Relaxed structures from a DFT study of cyclo[C(CH2CH3)CH2CH2CH2CH2CH] adsorbed on Mo(110)

They can include metastable forms and reference structures, such as a clean host or a free molecule. Learned potentials proposed many of the starting structures, and made any amorphous part.

A slab (C8H14Mo64), relaxed in rev-vdW-DF2 with the first 32 atoms held:
86
Lattice="10.9074 0 0 -3.6358 10.2836 0 0 0 25" pbc="T T F"
Mo 0 0 6
Mo 2.727 0 6
Mo 5.454 0 6
Mo 8.181 0 6
Mo -0.909 2.571 6
Mo 1.818 2.571 6
Mo 4.545 2.571 6
Mo 7.272 2.571 6
Mo -1.818 5.142 6
Mo 0.909 5.142 6
Mo 3.636 5.142 6
Mo 6.363 5.142 6
Mo -2.727 7.713 6
Mo 0 7.713 6
Mo 2.727 7.713 6
Mo 5.454 7.713 6
Mo 0.909 1.285 8.226
Mo 3.636 1.285 8.226
Mo 6.363 1.285 8.226
Mo 9.089 1.285 8.226
Mo 0 3.856 8.226
Mo 2.727 3.856 8.226
Mo 5.454 3.856 8.226
Mo 8.181 3.856 8.226
Mo -0.909 6.427 8.226
Mo 1.818 6.427 8.226
Mo 4.545 6.427 8.226
Mo 7.272 6.427 8.226
Mo -1.818 8.998 8.226
Mo 0.909 8.998 8.226
Mo 3.636 8.998 8.226
Mo 6.363 8.998 8.226
Mo 3.645 5.155 10.444
Mo 2.721 0.002 10.468
Mo 5.45 0.003 10.46
Mo 8.182 0.001 10.465
Mo -0.896 2.564 10.467
Mo 1.807 2.575 10.457
Mo 4.526 2.589 10.477
Mo 7.271 2.571 10.455
Mo -1.811 5.136 10.461
Mo 0.925 5.13 10.471
Mo 6.361 5.143 10.46
Mo -2.728 7.717 10.464
Mo 0.001 7.715 10.46
Mo 2.724 7.708 10.464
Mo 5.455 7.714 10.47
Mo 7.271 10.269 10.455
Mo 3.689 1.244 12.609
Mo 0.915 1.278 12.624
Mo 6.392 1.272 12.596
Mo 9.07 1.276 12.588
Mo 5.458 3.863 12.598
Mo 8.155 3.851 12.567
Mo -0.928 6.45 12.572
Mo 1.832 6.421 12.603
Mo 4.554 6.423 12.595
Mo 7.281 6.431 12.611
Mo -1.82 8.994 12.615
Mo 0.91 8.996 12.596
Mo 3.637 8.995 12.606
Mo 6.368 8.992 12.608
Mo 0.028 3.846 12.675
Mo 2.721 3.831 12.736
H -0.646 4.313 14.422
C 1.257 3.001 14.505
H 1.11 1.876 14.646
H 3.432 1.262 14.725
C 2.678 3.35 14.9
H 1.604 6.058 14.891
H 5.463 2.949 15.076
C 0.077 3.721 15.152
C 3.457 2.146 15.431
H -0.625 2.978 15.56
H 3.807 5.049 15.653
C 4.893 2.414 15.863
C 2.852 4.539 15.861
C 1.702 5.531 15.874
H 5.426 1.472 16.056
C 0.405 4.806 16.188
H 2.902 1.721 16.299
H -0.442 5.507 16.26
H 1.891 6.332 16.606
H 4.935 3.028 16.774
H 2.932 4.139 16.895
H 0.507 4.319 17.175

A slab (C8H14Mo64), relaxed in rev-vdW-DF2 with the first 32 atoms held:
86
Lattice="10.9074 0 0 -3.6358 10.2836 0 0 0 25" pbc="T T F"
Mo 0 0 6
Mo 2.727 0 6
Mo 5.454 0 6
Mo 8.181 0 6
Mo -0.909 2.571 6
Mo 1.818 2.571 6
Mo 4.545 2.571 6
Mo 7.272 2.571 6
Mo -1.818 5.142 6
Mo 0.909 5.142 6
Mo 3.636 5.142 6
Mo 6.363 5.142 6
Mo -2.727 7.713 6
Mo 0 7.713 6
Mo 2.727 7.713 6
Mo 5.454 7.713 6
Mo 0.909 1.285 8.226
Mo 3.636 1.285 8.226
Mo 6.363 1.285 8.226
Mo 9.089 1.285 8.226
Mo 0 3.856 8.226
Mo 2.727 3.856 8.226
Mo 5.454 3.856 8.226
Mo 8.181 3.856 8.226
Mo -0.909 6.427 8.226
Mo 1.818 6.427 8.226
Mo 4.545 6.427 8.226
Mo 7.272 6.427 8.226
Mo -1.818 8.998 8.226
Mo 0.909 8.998 8.226
Mo 3.636 8.998 8.226
Mo 6.363 8.998 8.226
Mo 1.809 2.556 10.442
Mo 2.729 0.005 10.464
Mo 10.906 0 10.47
Mo -0.908 2.571 10.46
Mo 4.53 2.581 10.472
Mo 7.264 2.575 10.461
Mo -1.819 5.141 10.455
Mo 0.925 5.125 10.475
Mo 3.643 5.139 10.461
Mo 6.35 5.147 10.467
Mo -2.727 7.712 10.466
Mo 0.004 7.709 10.459
Mo 2.732 7.711 10.468
Mo 5.457 7.729 10.453
Mo 1.816 10.281 10.46
Mo 4.544 10.279 10.463
Mo 0.901 1.293 12.594
Mo 3.621 1.294 12.602
Mo 6.38 1.261 12.575
Mo 9.08 1.283 12.611
Mo -0.016 3.849 12.594
Mo 8.203 3.862 12.574
Mo -0.937 6.428 12.602
Mo 4.547 6.436 12.617
Mo 7.293 6.435 12.591
Mo 1.752 6.47 12.625
Mo -1.819 9 12.604
Mo 0.907 9 12.594
Mo 3.638 9 12.613
Mo 6.358 9.006 12.607
Mo 2.734 3.906 12.72
Mo 5.43 3.86 12.677
H 6.031 3.345 14.459
C 4.199 4.739 14.493
H 4.391 5.861 14.62
H 2.068 6.567 14.649
H 3.749 1.699 14.901
C 2.764 4.457 14.869
C 5.337 3.984 15.17
C 2.01 5.688 15.366
H 1.548 2.765 15.487
H 0.941 5.444 15.473
H 6.066 4.701 15.577
C 2.489 3.255 15.792
C 3.623 2.244 15.872
C 4.925 2.946 16.224
H 5.745 2.223 16.362
H 3.591 6.652 16.538
H 3.388 1.459 16.607
C 2.549 6.316 16.661
H 2.32 3.625 16.823
H 1.947 7.193 16.94
H 4.79 3.473 17.186
H 2.515 5.602 17.497

A slab (C8H14Mo64), relaxed in rev-vdW-DF2 with the first 32 atoms held:
86
Lattice="10.9074 0 0 -3.6358 10.2836 0 0 0 25" pbc="T T F"
Mo 0 0 6
Mo 2.727 0 6
Mo 5.454 0 6
Mo 8.181 0 6
Mo -0.909 2.571 6
Mo 1.818 2.571 6
Mo 4.545 2.571 6
Mo 7.272 2.571 6
Mo -1.818 5.142 6
Mo 0.909 5.142 6
Mo 3.636 5.142 6
Mo 6.363 5.142 6
Mo -2.727 7.713 6
Mo 0 7.713 6
Mo 2.727 7.713 6
Mo 5.454 7.713 6
Mo 0.909 1.285 8.226
Mo 3.636 1.285 8.226
Mo 6.363 1.285 8.226
Mo 9.089 1.285 8.226
Mo 0 3.856 8.226
Mo 2.727 3.856 8.226
Mo 5.454 3.856 8.226
Mo 8.181 3.856 8.226
Mo -0.909 6.427 8.226
Mo 1.818 6.427 8.226
Mo 4.545 6.427 8.226
Mo 7.272 6.427 8.226
Mo -1.818 8.998 8.226
Mo 0.909 8.998 8.226
Mo 3.636 8.998 8.226
Mo 6.363 8.998 8.226
Mo 10.906 0.001 10.448
Mo 5.454 0.005 10.464
Mo 8.186 0.002 10.454
Mo -0.907 2.575 10.461
Mo 1.826 2.567 10.459
Mo 4.54 2.574 10.463
Mo 7.277 2.575 10.471
Mo -1.813 5.144 10.473
Mo 0.911 5.14 10.459
Mo 3.636 5.141 10.455
Mo 6.361 5.139 10.466
Mo -0.003 7.706 10.467
Mo 2.707 7.724 10.475
Mo 5.453 7.714 10.451
Mo 8.17 7.714 10.456
Mo -0.876 10.266 10.494
Mo 0.874 1.296 12.579
Mo 6.397 1.314 12.564
Mo 9.104 1.289 12.608
Mo 0.007 3.848 12.606
Mo 2.728 3.857 12.593
Mo 5.448 3.868 12.61
Mo 8.179 3.862 12.61
Mo -0.907 6.391 12.592
Mo 1.851 6.398 12.582
Mo 4.557 6.415 12.605
Mo 7.24 6.426 12.594
Mo -1.864 9.017 12.593
Mo 3.68 9.004 12.568
Mo 6.359 8.997 12.609
Mo 3.633 1.288 12.656
Mo 0.893 9.032 12.843
H 2.231 8.64 14.434
C -0.618 8.634 14.582
H -1.671 9.072 14.638
H 2.875 1.314 14.666
H -1.093 6.483 14.873
C 0.357 9.704 14.871
H 1.341 6.444 14.989
C 1.687 9.178 15.328
C 3.557 0.77 15.397
C -0.592 7.339 15.401
H 4.441 1.412 15.541
H 2.371 9.995 15.603
C 0.798 6.899 15.854
H -1.235 7.486 16.292
C 1.624 8.062 16.38
H 1.797 0.138 16.529
H 0.716 6.088 16.593
H 2.643 7.726 16.631
C 2.724 0.711 16.684
H 2.443 1.723 17.011
H 1.175 8.473 17.302
H 3.295 0.233 17.495

A slab (C8H14Mo64), relaxed in rev-vdW-DF2 with the first 32 atoms held:
86
Lattice="10.9074 0 0 -3.6358 10.2836 0 0 0 25" pbc="T T F"
Mo 0 0 6
Mo 2.727 0 6
Mo 5.454 0 6
Mo 8.181 0 6
Mo -0.909 2.571 6
Mo 1.818 2.571 6
Mo 4.545 2.571 6
Mo 7.272 2.571 6
Mo -1.818 5.142 6
Mo 0.909 5.142 6
Mo 3.636 5.142 6
Mo 6.363 5.142 6
Mo -2.727 7.713 6
Mo 0 7.713 6
Mo 2.727 7.713 6
Mo 5.454 7.713 6
Mo 0.909 1.285 8.226
Mo 3.636 1.285 8.226
Mo 6.363 1.285 8.226
Mo 9.089 1.285 8.226
Mo 0 3.856 8.226
Mo 2.727 3.856 8.226
Mo 5.454 3.856 8.226
Mo 8.181 3.856 8.226
Mo -0.909 6.427 8.226
Mo 1.818 6.427 8.226
Mo 4.545 6.427 8.226
Mo 7.272 6.427 8.226
Mo -1.818 8.998 8.226
Mo 0.909 8.998 8.226
Mo 3.636 8.998 8.226
Mo 6.363 8.998 8.226
Mo 4.553 2.587 10.438
Mo 2.724 0.009 10.469
Mo 5.44 0.015 10.476
Mo 8.182 -0.001 10.454
Mo -0.9 2.567 10.462
Mo 1.829 2.559 10.47
Mo 7.272 2.57 10.461
Mo -1.818 5.146 10.463
Mo 0.91 5.145 10.458
Mo 3.632 5.138 10.462
Mo 6.364 5.141 10.471
Mo -0.004 7.715 10.472
Mo 2.724 7.717 10.457
Mo 5.455 7.715 10.463
Mo 8.176 7.696 10.45
Mo -3.623 10.279 10.47
Mo 6.381 1.29 12.59
Mo 9.074 1.28 12.576
Mo 5.455 3.844 12.594
Mo -0.012 3.88 12.577
Mo 2.74 3.852 12.589
Mo 8.19 3.857 12.609
Mo -0.912 6.422 12.609
Mo 1.821 6.417 12.597
Mo 4.542 6.421 12.601
Mo 7.275 6.416 12.605
Mo 0.975 8.941 12.631
Mo -1.826 8.991 12.615
Mo 3.667 8.996 12.599
Mo 6.344 8.989 12.591
Mo 3.627 1.24 12.724
Mo 0.922 1.278 12.679
C 2.2 0.414 14.468
H 0.233 1.567 14.565
H 0.471 8.746 14.62
H -1.659 9.576 14.59
C 3.651 0.611 14.851
C 1.104 1.172 15.225
H 4.099 2.728 15.176
C 0.708 9.62 15.311
H 1.8 9.769 15.303
H 1.722 3.242 15.372
C 3.963 1.804 15.771
H 0.555 0.447 15.852
C 1.561 2.379 16.047
H 4.935 1.62 16.261
H 0.748 2.666 16.733
H -0.812 8.89 16.713
C 0.276 9.062 16.676
C 2.858 2.088 16.793
H 0.776 8.102 16.872
H 3.138 2.956 17.412
H 2.719 1.232 17.476
H 0.546 9.757 17.485

A slab (C8H14Mo64), relaxed in rev-vdW-DF2 with the first 32 atoms held:
86
Lattice="10.9074 0 0 -3.6358 10.2836 0 0 0 25" pbc="T T F"
Mo 0 0 6
Mo 2.727 0 6
Mo 5.454 0 6
Mo 8.181 0 6
Mo -0.909 2.571 6
Mo 1.818 2.571 6
Mo 4.545 2.571 6
Mo 7.272 2.571 6
Mo -1.818 5.142 6
Mo 0.909 5.142 6
Mo 3.636 5.142 6
Mo 6.363 5.142 6
Mo -2.727 7.713 6
Mo 0 7.713 6
Mo 2.727 7.713 6
Mo 5.454 7.713 6
Mo 0.909 1.285 8.226
Mo 3.636 1.285 8.226
Mo 6.363 1.285 8.226
Mo 9.089 1.285 8.226
Mo 0 3.856 8.226
Mo 2.727 3.856 8.226
Mo 5.454 3.856 8.226
Mo 8.181 3.856 8.226
Mo -0.909 6.427 8.226
Mo 1.818 6.427 8.226
Mo 4.545 6.427 8.226
Mo 7.272 6.427 8.226
Mo -1.818 8.998 8.226
Mo 0.909 8.998 8.226
Mo 3.636 8.998 8.226
Mo 6.363 8.998 8.226
Mo 2.74 0.013 10.438
Mo 6.349 5.132 10.45
Mo -0.91 2.572 10.454
Mo 1.817 2.57 10.461
Mo 4.544 2.571 10.471
Mo 7.274 2.573 10.463
Mo 0.902 5.148 10.462
Mo 3.64 5.143 10.463
Mo 9.081 5.152 10.47
Mo -2.718 7.713 10.468
Mo -0.014 7.719 10.469
Mo 2.729 7.715 10.458
Mo 5.458 7.71 10.472
Mo -3.617 10.275 10.476
Mo 1.816 10.279 10.462
Mo 4.55 10.282 10.457
Mo 0.908 1.303 12.591
Mo 3.624 1.283 12.594
Mo 6.358 1.28 12.601
Mo 9.077 1.313 12.6
Mo 0.001 3.838 12.575
Mo 8.178 3.835 12.591
Mo 2.725 3.865 12.609
Mo 5.443 3.856 12.605
Mo 1.844 6.424 12.577
Mo 4.541 6.422 12.609
Mo 7.267 6.418 12.615
Mo 0.901 9.009 12.59
Mo 3.626 8.997 12.597
Mo 6.288 9.042 12.63
Mo -0.921 6.435 12.678
Mo -1.855 8.974 12.726
C -2.158 7.349 14.468
H -0.426 5.865 14.557
H 7.761 6.772 14.589
H 6.285 8.516 14.624
C -2.444 8.783 14.856
C -1.084 6.556 15.219
H -0.587 9.893 15.182
C 7.033 9.022 15.317
H 6.819 10.103 15.312
H 0.671 7.815 15.37
H -1.589 5.797 15.843
C -1.417 9.462 15.777
C -0.092 7.378 16.045
H 1.73 0.036 16.27
H 0.446 6.7 16.726
H 6.835 7.343 16.712
C 6.647 8.428 16.68
C -0.788 8.506 16.795
H 5.578 8.591 16.878
H -0.059 9.052 17.416
H -1.553 8.094 17.477
H 7.219 8.903 17.489
